Relaxed structures: amorphous Fe68Co22B5P5

A learned potential made each cell by melting and quenching, and DFT then relaxed it at 0 K.

A cell of the glass, with its volume free (5 B, 22 Co, 68 Fe and 5 P atoms), relaxed in r2SCAN:
100
Lattice="10.48 0 0 0 10.48 0 0 0 10.48" pbc="T T T"
Co 8.623 3.488 0.057
Fe 8.843 5.97 0.126
Fe 6.451 7.045 0.13
Fe 1.205 0.926 0.291
Fe 3.43 2.696 0.283
Fe 8.212 8.631 0.42
Fe 3.893 0.247 0.461
B 5.591 1.439 0.453
Fe 2.533 4.965 0.485
Fe 1.691 7.357 0.453
Fe 9.059 0.49 0.985
Fe 6.812 4.945 1.144
Fe 0.076 5.052 1.528
Co 2.238 9.415 1.5
Fe 4.05 6.809 1.576
Fe 10.315 8.075 1.684
Fe 10.211 2.535 1.799
Co 4.552 4.392 1.789
Fe 7.257 2.542 1.907
B 4.15 8.838 1.866
Fe 6.679 0.254 1.957
Fe 6.198 8.474 2.092
Co 4.768 2.151 2.154
Co 2.448 1.362 2.256
Fe 8.2 6.874 2.266
P 1.949 6.006 2.439
Fe 0.346 0.033 2.495
Fe 2.064 3.627 2.63
Co 8.493 4.436 2.627
Co 6.066 6.172 2.915
Fe 8.601 9.249 3.045
Fe 4.351 10.408 3.123
Fe 2.423 7.973 3.39
Fe 8.725 1.251 3.461
Co 3.851 5.44 3.723
Fe 10.176 6.46 3.699
Fe 5.86 3.968 3.92
P 0.297 8.68 3.906
Co 6.051 1.566 4.041
Co 0.924 1.837 4.018
Fe 4.788 8.147 3.958
Fe 10.144 3.932 4.18
Fe 3.687 2.289 4.329
Fe 2.165 10.301 4.363
Fe 7.382 7.698 4.473
Fe 6.783 9.986 4.527
Fe 1.709 5.607 4.727
Fe 8.176 5.414 4.78
Fe 7.774 2.865 4.931
Fe 10.016 10.38 5.126
B 9.75 2.014 5.173
Fe 5.7 6.112 5.252
P 3.542 6.889 5.512
Fe 1.525 3.459 5.608
Fe 4.383 10.36 5.579
Co 9.464 7.871 5.653
Fe 1.435 7.963 5.798
Fe 4.064 4.293 5.96
Co 5.561 8.315 6.249
Fe 5.646 2.054 6.301
Fe 6.732 4.379 6.494
Fe 10.256 5.742 6.487
Fe 8.422 1.042 6.59
Fe 9.384 3.414 6.622
Co 7.812 9.144 6.611
Fe 3.18 1.903 6.655
Fe 0.601 1.441 6.769
Fe 7.562 6.651 6.861
Fe 2.101 10.061 6.929
Fe 2.2 5.742 7.081
Fe 3.449 8.123 7.434
Fe 10.105 9.636 7.466
Fe 4.951 6.11 7.632
P 6.527 0.313 7.808
Co 0.942 3.604 7.855
Co 7.474 2.818 8.134
P 5.276 3.806 8.148
Fe 0.952 7.701 8.215
Fe 4.345 10.16 8.188
Co 9.231 4.639 8.549
Co 8.991 7.513 8.532
Fe 6.435 8.175 8.481
B 0.859 0.265 8.641
Fe 3.056 4.045 8.651
Fe 2.39 1.563 8.822
Co 4.952 1.748 8.928
Co 8.301 9.98 8.931
Fe 9.843 1.739 9.013
Fe 7.029 5.284 8.963
Fe 3.015 6.598 9.215
Co 0.715 5.6 9.295
Fe 2.32 9.429 9.37
Fe 7.448 1.414 10.005
Co 4.787 5.336 10.027
Fe 10.471 9.401 10.05
B 10.274 7.362 10.141
Fe 6.068 9.95 10.139
Fe 0.872 3.344 10.226
Fe 4.33 8.305 10.172
Co 6.017 3.315 10.317

A cell of the glass, with its volume free (5 B, 22 Co, 68 Fe and 5 P atoms), relaxed in r2SCAN:
100
Lattice="10.4693 0 0 0 10.4693 0 0 0 10.4693" pbc="T T T"
Co 7.611 5.317 0.031
Co 3.454 5.436 0.122
Fe 1.781 7.408 0.2
Fe 2.465 10.026 0.201
Fe 9.631 6.759 0.351
B 7.684 0.759 0.517
Fe 10.095 3.705 0.598
Fe 5.585 1.755 0.675
Fe 7.728 3.038 0.701
Fe 0.965 1.498 0.814
Fe 5.518 6.1 0.917
Fe 8.431 9.198 0.983
Co 4.474 10.187 1.31
Fe 6.024 8.415 1.419
Fe 2.086 3.942 1.488
Fe 0.5 8.95 1.737
Fe 4.686 3.699 1.805
B 7.481 6.82 1.835
Co 3.49 7.974 1.756
Fe 3.034 1.582 1.935
Fe 0.808 5.879 2.066
Fe 6.809 0.086 2.226
Fe 8.97 1.539 2.188
Fe 8.938 5.074 2.192
Fe 3.467 5.801 2.531
Co 9.413 7.43 2.636
P 6.626 2.397 2.725
Fe 6.616 4.794 2.809
P 0.644 0.773 2.98
Fe 0.444 3.177 2.981
Fe 2.538 9.795 2.966
Co 5.627 6.913 3.211
Fe 5.009 9.221 3.413
Fe 4.729 1.143 3.524
Fe 9.288 9.926 3.47
Co 1.342 7.616 3.638
Fe 3.224 3.35 3.709
Fe 7.379 8.578 3.71
Fe 8.341 3.374 4.039
Co 7.873 6.302 4.183
Co 7.112 0.858 4.495
Fe 2.098 5.42 4.5
Fe 10.131 5.411 4.495
Fe 3.586 7.506 4.545
Fe 2.202 1.365 4.573
Fe 4.714 5.153 4.553
Fe 5.71 3.093 4.687
Fe 9.722 7.919 4.862
Fe 9.85 1.663 4.954
P 3.577 9.95 5.004
P 1.061 3.486 5.136
Fe 0.752 9.866 5.059
Fe 5.756 9.383 5.693
Co 7.521 4.797 5.817
Fe 5.774 6.786 5.945
Fe 8.649 10.241 5.925
Fe 4.629 1.376 6.115
Co 3.307 3.44 6.088
Fe 1.477 7.315 6.197
Fe 7.221 2.348 6.343
Fe 7.81 8.017 6.35
Fe 3.518 5.805 6.528
Fe 9.499 3.653 6.63
Co 9.491 6.22 6.639
Co 2.383 10.305 6.707
Co 1.369 2.086 6.767
Fe 5.397 4.209 6.971
Fe 1.185 4.858 7.137
Fe 3.885 8.098 7.059
Fe 10.128 8.632 7.166
Co 6.639 0.273 7.324
Co 8.985 1.665 7.647
Fe 0.246 0.295 7.668
Co 7.27 6.053 7.845
Fe 6.147 8.401 8.043
Fe 4.374 10.13 8.199
Fe 7.387 3.826 8.325
Co 3.272 4.172 8.41
Fe 5.017 2.067 8.48
Fe 1.983 8.928 8.523
Fe 2.597 1.236 8.628
Fe 5.084 6.163 8.633
Co 2.73 6.571 8.551
Fe 0.496 6.88 8.592
P 8.776 7.458 8.624
Co 8.293 9.721 8.64
Fe 9.522 4.946 8.861
Fe 0.676 2.79 8.97
Fe 7.244 1.661 9.196
B 8.997 2.954 9.328
B 0.957 0.413 9.53
Fe 10.368 9.085 9.809
Fe 5.533 4.023 9.909
Co 1.273 5.029 9.866
Fe 4.247 8.161 9.892
B 4.156 0.762 10.024
Fe 6.159 10.08 9.978
Fe 9.467 1.057 10.075
Co 7.131 7.616 10.085
Fe 3.311 2.798 10.283

A cell of the glass, with its volume free (5 B, 22 Co, 68 Fe and 5 P atoms), relaxed in r2SCAN:
100
Lattice="10.4826 0 0 0 10.4826 0 0 0 10.4826" pbc="T T T"
Co 7.326 7.482 0.021
Fe 4.726 4.131 0.3
Fe 2.289 0.418 0.41
Co 10.08 10.475 0.421
P 1.158 5.579 0.508
Co 2.494 7.867 0.52
Co 10.442 7.646 0.559
B 8.488 3.73 0.776
Fe 2.017 3.126 0.91
Fe 7.191 5.246 0.87
B 5.837 0.754 1.107
Fe 5.055 6.935 1.143
Co 6.216 9.237 1.158
Fe 7.874 0.547 1.409
Fe 8.65 8.813 1.441
Fe 9.784 2.369 1.543
Fe 4.224 1.983 1.566
Fe 6.835 2.696 1.561
Fe 9.423 5.739 1.7
Fe 3.151 5.486 1.752
Fe 1.105 9.231 2.044
Fe 3.822 10.037 2.078
Fe 1.628 1.395 2.481
Fe 5.591 4.586 2.489
Fe 1.145 6.647 2.473
Co 7.092 7.028 2.555
Fe 0.896 4.124 2.842
Fe 3.192 7.878 2.924
Fe 9.788 0.1 2.967
Co 5.968 0.493 3.085
P 5.567 8.559 3.086
Fe 3.377 3.575 3.199
Fe 8.474 3.994 3.19
Co 9.742 7.908 3.22
Fe 7.94 1.616 3.648
P 10.172 2.212 3.773
Fe 4.837 6.443 3.753
Fe 3.95 1.36 3.961
Fe 7.743 9.408 4.031
P 8.472 6.359 4.071
Fe 5.8 2.895 4.207
Fe 2.166 10.25 4.173
Fe 2.54 5.516 4.41
Co 6.76 5.064 4.543
Fe 1.419 7.909 4.46
Fe 0.102 5.601 4.579
Fe 1.71 2.232 4.831
Fe 4.538 9.463 4.798
Fe 10.354 9.591 5.006
Fe 6.358 0.673 5.537
Co 10.202 3.386 5.628
Fe 6.364 7.425 5.551
Co 4.822 5.148 5.713
Fe 3.54 7.376 5.691
Co 8.954 7.832 5.662
Fe 9.058 0.947 5.774
Fe 7.8 3.071 5.846
Fe 3.532 3.315 5.779
B 1.499 4.334 5.873
Co 3.524 0.844 6.142
Fe 8.661 5.369 6.163
Co 2.3 9.28 6.327
Fe 1.121 6.779 6.475
Co 5.66 2.663 6.729
Fe 0.847 0.752 6.818
Fe 7.846 9.574 6.906
Co 5.103 8.982 7.022
Fe 6.615 4.946 7.193
Fe 2.757 5.367 7.219
Fe 0.138 8.888 7.284
Fe 1.878 2.813 7.447
B 3.863 2.166 7.613
Fe 0.172 4.801 7.565
Fe 4.818 6.653 7.58
P 9.544 6.912 7.607
Fe 7.475 1.472 7.788
Fe 9.588 2.645 7.832
Fe 5.253 0.579 8.009
Fe 7.136 7.484 7.959
Co 2.776 7.962 8.19
Fe 2.798 0.251 8.301
Fe 4.474 4.089 8.296
Co 9.512 0.227 8.398
Co 0.919 6.655 8.994
Fe 9.127 8.487 9.241
Fe 7.442 3.796 9.264
Fe 2.069 4.256 9.324
Co 8.652 5.854 9.294
Fe 0.776 1.721 9.506
Fe 5.95 5.833 9.459
Co 5.026 8.233 9.498
Fe 1.075 9.274 9.488
Fe 7.094 9.925 9.513
Fe 3.437 2.208 9.618
Fe 3.483 6.166 9.677
B 3.19 9.254 9.747
Fe 5.986 1.992 9.842
Fe 8.626 1.836 10
Fe 10.154 4.036 10.104
Co 4.613 0.051 10.214

A cell of the glass, with its volume free (5 B, 22 Co, 68 Fe and 5 P atoms), relaxed in r2SCAN:
100
Lattice="10.4709 0 0 0 10.4709 0 0 0 10.4709" pbc="T T T"
Fe 0.508 4.139 0.112
P 0.47 0.05 0.191
Fe 1.765 6.383 0.168
Fe 9.502 6.692 0.208
Co 4.588 9.367 0.436
Co 6.196 4.547 0.528
Co 5.311 6.916 0.467
Fe 3.824 5.102 0.758
Fe 8.578 4.451 0.945
Fe 8.585 0.212 1.018
Co 2.683 3.029 1.212
Fe 2.082 9.016 1.211
Fe 3.151 0.801 1.414
B 10.344 5.452 1.641
Fe 0.411 1.958 1.678
Fe 5.946 0.652 1.808
Fe 5.118 2.939 1.843
Fe 7.175 6.457 1.841
Fe 8.864 8.399 1.88
Fe 8.058 2.269 2.024
Fe 3.607 7.306 1.962
Fe 6.326 8.764 1.994
Fe 0.658 7.323 2.109
Co 1.75 5.009 2.173
Fe 0.187 9.933 2.479
B 3.61 4.12 2.701
Co 5.19 5.495 2.736
Co 4.103 9.539 2.812
Fe 10.045 3.827 2.957
Co 9.091 6.181 3.043
Co 7.192 4.134 3.091
Fe 8.388 0.024 3.536
Fe 2.076 0.352 3.49
Fe 4.108 1.408 3.625
Fe 2.003 3.203 3.743
Fe 2.156 8.323 3.708
Fe 6.368 1.994 3.858
Fe 7.552 8.025 3.943
Fe 3.151 5.746 3.951
P 0.235 1.456 4.079
Co 10.102 8.264 4.072
Fe 6.014 10.066 4.174
Fe 4.85 7.688 4.332
Fe 8.619 2.352 4.433
Fe 0.688 5.833 4.488
Co 6.706 5.881 4.57
Fe 4.349 3.584 4.658
Co 8.764 4.632 4.901
Fe 3.544 9.803 5.307
Fe 0.234 3.339 5.429
Fe 0.892 9.834 5.389
Co 9.015 6.818 5.509
Fe 2.553 7.272 5.714
Fe 2.224 1.699 5.827
Fe 6.521 3.476 5.823
Fe 8.664 9.277 5.791
Co 7.351 0.976 5.936
Fe 4.892 1.387 5.943
Fe 2.306 4.569 6.089
Fe 4.852 5.631 6.113
Co 9.863 1.017 6.202
Fe 6.789 7.601 6.326
P 5.725 9.611 6.315
Fe 0.331 7.895 6.75
Fe 10.383 5.229 6.842
Co 8.621 3.088 6.888
Fe 7.738 5.452 6.915
Co 4.419 7.787 7.108
Fe 4.201 3.435 7.206
Fe 2.391 9.171 7.41
B 9.566 9.502 7.614
Fe 0.478 2.807 7.82
B 6.051 6.344 7.775
Fe 7.407 9.581 7.803
Fe 2.35 6.469 7.881
Co 3.232 1.474 7.994
Fe 6.124 1.675 8.054
Fe 8.797 7.411 8.127
Fe 0.636 0.338 8.174
Co 8.613 0.989 8.197
Fe 6.376 4.156 8.348
Fe 4.664 9.963 8.286
B 7.939 2.803 8.72
Fe 2.312 4.222 8.877
Fe 9.119 4.508 8.923
Fe 4.479 5.717 8.885
P 0.325 6.083 8.871
Co 5.959 8.015 8.938
Fe 0.826 8.382 9.266
Fe 3.44 7.917 9.528
Co 4.433 3.378 9.611
Fe 7.276 6.008 9.559
Co 9.211 9.479 9.619
Fe 2.606 10.204 9.648
Fe 1.774 1.983 9.844
Fe 6.667 10.299 9.972
Fe 4.593 1.211 10.103
Fe 9.545 2.094 10.07
Fe 6.887 2.304 10.382
P 7.596 8.115 10.431
